Relaxed structures from a DFT study of Rh(Me-amd)(CO) adsorbed on Rh(111)

They can include metastable forms and reference structures, such as a clean host or a free molecule. Learned potentials proposed many of the starting structures, and made any amorphous part.

A slab (C5H9N2ORh65), relaxed in rev-vdW-DF2 with the first 32 atoms held:
82
Lattice="10.7803 0 0 -5.3901 9.336 0 0 0 25" pbc="T T F"
Rh 0 1.556 6
Rh 2.695 1.556 6
Rh 5.39 1.556 6
Rh 8.085 1.556 6
Rh -1.347 3.89 6
Rh 1.347 3.89 6
Rh 4.043 3.89 6
Rh 6.738 3.89 6
Rh -2.695 6.224 6
Rh 0 6.224 6
Rh 2.695 6.224 6
Rh 5.39 6.224 6
Rh -4.043 8.558 6
Rh -1.348 8.558 6
Rh 1.348 8.558 6
Rh 4.043 8.558 6
Rh 1.347 0.778 8.2
Rh 4.043 0.778 8.2
Rh 6.738 0.778 8.2
Rh 9.433 0.778 8.2
Rh 0 3.112 8.2
Rh 2.695 3.112 8.2
Rh 5.39 3.112 8.2
Rh 8.085 3.112 8.2
Rh -1.347 5.446 8.2
Rh 1.347 5.446 8.2
Rh 4.043 5.446 8.2
Rh 6.738 5.446 8.2
Rh -2.695 7.78 8.2
Rh 0 7.78 8.2
Rh 2.695 7.78 8.2
Rh 5.39 7.78 8.2
Rh 1.339 7.005 10.344
Rh 1.357 2.336 10.363
Rh 4.046 2.335 10.393
Rh 6.714 2.327 10.389
Rh 9.421 2.338 10.355
Rh 0.002 4.676 10.364
Rh 2.694 4.687 10.391
Rh 5.378 4.669 10.363
Rh 8.076 4.669 10.355
Rh -1.344 7.013 10.379
Rh 4.021 6.99 10.391
Rh 6.726 7.004 10.368
Rh -2.667 9.323 10.396
Rh 0.002 9.334 10.383
Rh 2.692 9.332 10.355
Rh 5.388 9.332 10.36
Rh -0.009 1.563 12.527
Rh 2.657 1.569 12.535
Rh 8.103 1.567 12.522
Rh -1.364 3.882 12.524
Rh 1.324 3.87 12.527
Rh 4.028 3.903 12.533
Rh 6.733 3.898 12.519
Rh -2.724 6.217 12.52
Rh -0.058 6.166 12.514
Rh 5.384 6.226 12.539
Rh -4.059 8.563 12.532
Rh 1.395 8.617 12.477
Rh 4.064 8.58 12.526
Rh 5.375 1.547 12.669
Rh -1.352 8.569 12.659
Rh 2.663 6.24 12.786
Rh 0.921 7.33 14.524
N 5.264 1.376 14.721
H 5.734 3.421 14.794
C 2.549 6.204 14.764
N -0.895 8.476 14.751
H -2.177 6.813 14.894
C 4.922 0.307 15.399
C 5.708 2.557 15.475
C -1.908 7.69 15.501
O 3.092 5.746 15.712
H -2.818 8.292 15.664
H 6.727 2.407 15.87
H 5.017 2.8 16.296
H -1.533 7.323 16.47
C 4.975 0.311 16.909
H 4.068 0.776 17.331
H 5.84 0.882 17.267
H -0.339 8.632 17.309

A slab (C5H9N2ORh65), relaxed in rev-vdW-DF2 with the first 32 atoms held:
82
Lattice="10.7803 0 0 -5.3901 9.336 0 0 0 25" pbc="T T F"
Rh 0 1.556 6
Rh 2.695 1.556 6
Rh 5.39 1.556 6
Rh 8.085 1.556 6
Rh -1.347 3.89 6
Rh 1.347 3.89 6
Rh 4.043 3.89 6
Rh 6.738 3.89 6
Rh -2.695 6.224 6
Rh 0 6.224 6
Rh 2.695 6.224 6
Rh 5.39 6.224 6
Rh -4.043 8.558 6
Rh -1.348 8.558 6
Rh 1.348 8.558 6
Rh 4.043 8.558 6
Rh 1.347 0.778 8.2
Rh 4.043 0.778 8.2
Rh 6.738 0.778 8.2
Rh 9.433 0.778 8.2
Rh 0 3.112 8.2
Rh 2.695 3.112 8.2
Rh 5.39 3.112 8.2
Rh 8.085 3.112 8.2
Rh -1.347 5.446 8.2
Rh 1.347 5.446 8.2
Rh 4.043 5.446 8.2
Rh 6.738 5.446 8.2
Rh -2.695 7.78 8.2
Rh 0 7.78 8.2
Rh 2.695 7.78 8.2
Rh 5.39 7.78 8.2
Rh 2.688 0.007 10.36
Rh 5.391 0.005 10.384
Rh 8.07 0.017 10.375
Rh 10.771 0.006 10.361
Rh 1.352 2.332 10.359
Rh 4.05 2.325 10.375
Rh 6.728 2.33 10.372
Rh 9.415 2.317 10.384
Rh -0.004 4.668 10.355
Rh 2.689 4.671 10.364
Rh 5.385 4.67 10.358
Rh 8.078 4.667 10.362
Rh -1.351 7.008 10.357
Rh 1.346 7.023 10.384
Rh 4.04 7.015 10.372
Rh 6.727 7.013 10.367
Rh 2.711 1.577 12.527
Rh -1.34 3.906 12.518
Rh 1.336 3.892 12.532
Rh 4.03 3.896 12.531
Rh 6.714 3.934 12.516
Rh -2.703 6.224 12.536
Rh -0.018 6.202 12.514
Rh 2.693 6.205 12.546
Rh 5.381 6.193 12.528
Rh -1.41 8.551 12.518
Rh 0.005 1.599 12.597
Rh 8.045 1.633 12.618
Rh -4.03 8.543 12.635
Rh 1.273 8.524 12.644
Rh 4.014 8.526 12.554
Rh 5.38 1.561 12.697
C 5.377 9.334 13.867
C 6.15 1.1 14.618
N 7.566 1.53 14.603
N 0.971 8.981 14.624
Rh 2.959 9.036 14.866
H -0.963 8.275 15.14
O 5.076 9.33 15.082
H 7.466 3.535 15.269
H 0.372 7.099 15.313
H 9.071 2.757 15.379
C 7.995 2.596 15.515
C 0.093 8.151 15.451
H 4.234 1.294 15.58
H 5.199 2.776 15.579
C 5.255 1.685 15.687
H 0.189 8.425 16.515
H 7.788 2.323 16.564
H 5.621 1.445 16.704

A slab (C5H9N2ORh65), relaxed in rev-vdW-DF2 with the first 32 atoms held:
82
Lattice="10.7803 0 0 -5.3901 9.336 0 0 0 25" pbc="T T F"
Rh 0 1.556 6
Rh 2.695 1.556 6
Rh 5.39 1.556 6
Rh 8.085 1.556 6
Rh -1.347 3.89 6
Rh 1.347 3.89 6
Rh 4.043 3.89 6
Rh 6.738 3.89 6
Rh -2.695 6.224 6
Rh 0 6.224 6
Rh 2.695 6.224 6
Rh 5.39 6.224 6
Rh -4.043 8.558 6
Rh -1.348 8.558 6
Rh 1.348 8.558 6
Rh 4.043 8.558 6
Rh 1.347 0.778 8.2
Rh 4.043 0.778 8.2
Rh 6.738 0.778 8.2
Rh 9.433 0.778 8.2
Rh 0 3.112 8.2
Rh 2.695 3.112 8.2
Rh 5.39 3.112 8.2
Rh 8.085 3.112 8.2
Rh -1.347 5.446 8.2
Rh 1.347 5.446 8.2
Rh 4.043 5.446 8.2
Rh 6.738 5.446 8.2
Rh -2.695 7.78 8.2
Rh 0 7.78 8.2
Rh 2.695 7.78 8.2
Rh 5.39 7.78 8.2
Rh 8.078 4.667 10.349
Rh 2.688 0.028 10.396
Rh 5.377 0.007 10.362
Rh 1.344 2.337 10.355
Rh 6.723 2.332 10.357
Rh 9.434 2.327 10.358
Rh 4.028 2.359 10.429
Rh 0.003 4.665 10.352
Rh 2.693 4.668 10.373
Rh 5.37 4.66 10.371
Rh -1.352 7.012 10.353
Rh 1.365 6.994 10.394
Rh 4.025 6.987 10.393
Rh 6.718 6.998 10.382
Rh 2.689 9.329 10.358
Rh 5.382 9.328 10.364
Rh -0.027 1.537 12.534
Rh 5.415 1.538 12.54
Rh 8.083 1.546 12.526
Rh -1.354 3.887 12.516
Rh 1.281 3.88 12.48
Rh 6.801 3.853 12.508
Rh -2.682 6.224 12.515
Rh -0.037 6.221 12.515
Rh -4.061 8.537 12.525
Rh -1.341 8.539 12.529
Rh 1.331 8.569 12.532
Rh 4.023 8.581 12.518
Rh 5.446 6.216 12.577
Rh 2.683 1.513 12.706
Rh 4.142 3.927 12.704
Rh 2.626 6.225 12.774
N 4.725 5.277 14.248
Rh 2.438 3.357 14.586
C 2.724 1.417 14.713
C 3.627 6.107 14.664
N 2.42 5.448 14.814
H 6.361 4.13 14.942
H 4.93 7.726 15.226
C 5.594 4.81 15.345
H 0.417 5.564 15.413
H 1.255 7.136 15.446
H 3.202 8.093 15.428
C 3.959 7.304 15.524
O 2.89 0.63 15.583
C 1.369 6.06 15.643
H 6.101 5.661 15.829
H 4.991 4.259 16.089
H 4.011 7.006 16.587
H 1.608 5.907 16.71

A slab (C5H9N2ORh65), relaxed in rev-vdW-DF2 with the first 32 atoms held:
82
Lattice="10.7803 0 0 -5.3901 9.336 0 0 0 25" pbc="T T F"
Rh 0 1.556 6
Rh 2.695 1.556 6
Rh 5.39 1.556 6
Rh 8.085 1.556 6
Rh -1.347 3.89 6
Rh 1.347 3.89 6
Rh 4.043 3.89 6
Rh 6.738 3.89 6
Rh -2.695 6.224 6
Rh 0 6.224 6
Rh 2.695 6.224 6
Rh 5.39 6.224 6
Rh -4.043 8.558 6
Rh -1.348 8.558 6
Rh 1.348 8.558 6
Rh 4.043 8.558 6
Rh 1.347 0.778 8.2
Rh 4.043 0.778 8.2
Rh 6.738 0.778 8.2
Rh 9.433 0.778 8.2
Rh 0 3.112 8.2
Rh 2.695 3.112 8.2
Rh 5.39 3.112 8.2
Rh 8.085 3.112 8.2
Rh -1.347 5.446 8.2
Rh 1.347 5.446 8.2
Rh 4.043 5.446 8.2
Rh 6.738 5.446 8.2
Rh -2.695 7.78 8.2
Rh 0 7.78 8.2
Rh 2.695 7.78 8.2
Rh 5.39 7.78 8.2
Rh 4.047 7.011 10.343
Rh 2.694 0.004 10.365
Rh 5.38 0.006 10.37
Rh 8.071 0.003 10.367
Rh 10.774 0.004 10.359
Rh 1.342 2.347 10.366
Rh 6.724 2.342 10.364
Rh 9.424 2.344 10.366
Rh 4.035 2.359 10.393
Rh -0.004 4.68 10.364
Rh 2.696 4.679 10.364
Rh 5.365 4.663 10.392
Rh 8.074 4.674 10.367
Rh -4.042 7.003 10.366
Rh -1.33 6.993 10.406
Rh 1.345 7.003 10.371
Rh 2.666 1.545 12.517
Rh -0.018 1.552 12.525
Rh 5.379 1.566 12.536
Rh 8.074 1.56 12.536
Rh -1.393 3.887 12.527
Rh 1.312 3.855 12.497
Rh 6.725 3.891 12.534
Rh -2.728 6.228 12.539
Rh 5.368 6.248 12.515
Rh 2.693 6.285 12.518
Rh -4.06 8.565 12.536
Rh -1.366 8.574 12.542
Rh 1.319 8.596 12.54
Rh 4.026 8.566 12.522
Rh 4.014 3.893 12.726
Rh -0.022 6.224 12.765
Rh 1.705 5.235 14.569
N 3.627 4.257 14.779
C -0.093 6.015 14.783
H 5.022 5.821 14.998
H 0.297 2.039 15.447
H 4.797 1.967 15.488
C 3.032 3.177 15.494
C 4.722 4.902 15.527
H 3.284 1.046 15.615
H 5.605 4.244 15.597
N 1.791 3.461 15.73
O -0.852 6.273 15.652
C 3.793 1.968 15.933
C 0.823 2.541 16.283
H 4.383 5.172 16.544
H 1.288 1.775 16.922
H 0.078 3.103 16.86
H 3.885 1.944 17.032

A slab (C5H9N2ORh65), relaxed in rev-vdW-DF2 with the first 32 atoms held:
82
Lattice="10.7803 0 0 -5.3901 9.336 0 0 0 25" pbc="T T F"
Rh 0 1.556 6
Rh 2.695 1.556 6
Rh 5.39 1.556 6
Rh 8.085 1.556 6
Rh -1.347 3.89 6
Rh 1.347 3.89 6
Rh 4.043 3.89 6
Rh 6.738 3.89 6
Rh -2.695 6.224 6
Rh 0 6.224 6
Rh 2.695 6.224 6
Rh 5.39 6.224 6
Rh -4.043 8.558 6
Rh -1.348 8.558 6
Rh 1.348 8.558 6
Rh 4.043 8.558 6
Rh 1.347 0.778 8.2
Rh 4.043 0.778 8.2
Rh 6.738 0.778 8.2
Rh 9.433 0.778 8.2
Rh 0 3.112 8.2
Rh 2.695 3.112 8.2
Rh 5.39 3.112 8.2
Rh 8.085 3.112 8.2
Rh -1.347 5.446 8.2
Rh 1.347 5.446 8.2
Rh 4.043 5.446 8.2
Rh 6.738 5.446 8.2
Rh -2.695 7.78 8.2
Rh 0 7.78 8.2
Rh 2.695 7.78 8.2
Rh 5.39 7.78 8.2
Rh -4.046 7.008 10.349
Rh 2.691 0.007 10.358
Rh 5.402 0.002 10.381
Rh 8.078 0.006 10.379
Rh 1.338 2.345 10.355
Rh 4.046 2.341 10.353
Rh 6.74 2.332 10.37
Rh 9.418 2.33 10.37
Rh -0.002 4.68 10.366
Rh 2.695 4.696 10.382
Rh 5.383 4.674 10.376
Rh 8.077 4.669 10.364
Rh -1.351 7.008 10.365
Rh 1.333 7.035 10.366
Rh 4.04 7.027 10.385
Rh 5.369 9.331 10.376
Rh 0.019 1.575 12.508
Rh 2.681 1.577 12.52
Rh 5.346 1.603 12.513
Rh -1.36 3.898 12.529
Rh 1.306 3.874 12.532
Rh 6.771 3.876 12.541
Rh -2.707 6.224 12.53
Rh -0.015 6.221 12.54
Rh -4.03 8.555 12.517
Rh -1.398 8.565 12.523
Rh 2.67 6.189 12.554
Rh 5.424 6.208 12.608
Rh 1.263 8.592 12.639
Rh 4.083 8.604 12.64
Rh 8.082 1.554 12.681
Rh 4.04 3.875 12.659
C 4.04 5.461 13.914
C 8.062 0.699 14.616
N 3.759 9.039 14.612
N 1.517 9.123 14.604
Rh 2.558 7.431 14.826
O 3.876 5.741 15.119
H 5.329 1.085 15.181
H 0.048 0.8 15.289
H -0.4 8.672 15.314
H 5.569 8.358 15.404
C 5.76 0.104 15.459
C 4.888 9.208 15.532
H 9.015 2.372 15.573
H 7.249 2.453 15.563
C 8.102 1.772 15.681
H 6.063 0.132 16.52
H 4.539 9.253 16.578
H 8.077 1.344 16.7
